Relaxed point defects in Zr2Pd9Hg (P4/mmm)

Each is one defect in a periodic cell, named by the atoms that it adds and removes. Nearby atoms may have rearranged, and its site needn't be the most stable one. Unless it was free, the lattice is the bulk crystal's, which may come from another functional.

One interstitial C atom (CHg2Pd18Zr4), relaxed in r2SCAN with the lattice free:
25
Lattice="-4.0351 -4.0351 0 -8.0703 0 0 20.1757 0 -12.0894" pbc="T T T"
Zr 8.026 -4.013 -10.228
Zr 12.061 -4.013 -10.228
Pd 10.043 -1.995 -10.165
Pd 14.078 -1.995 -10.165
Pd 6.008 -3.974 -8.193
Pd 4.029 -1.995 -8.193
Pd 7.987 -1.995 -8.193
Pd 6.008 -0.016 -8.193
C 10.043 -1.995 -8.067
Pd 1.973 -1.995 -6.056
Pd 6.008 -1.995 -6.088
Hg -0.045 -4.013 -6.035
Hg 3.991 -4.013 -6.035
Pd -2.062 -4.01 -3.981
Pd 1.973 -4.015 -3.981
Pd -0.047 -1.995 -3.981
Pd 3.993 -1.995 -3.981
Zr -8.115 -4.013 -2.15
Zr -4.08 -4.013 -2.15
Pd -6.097 -1.995 -2.014
Pd -2.062 -1.995 -2.016
Pd -10.132 -4.012 -0.052
Pd -6.097 -4.013 -0.052
Pd -8.116 -1.995 -0.052
Pd -4.079 -1.995 -0.052
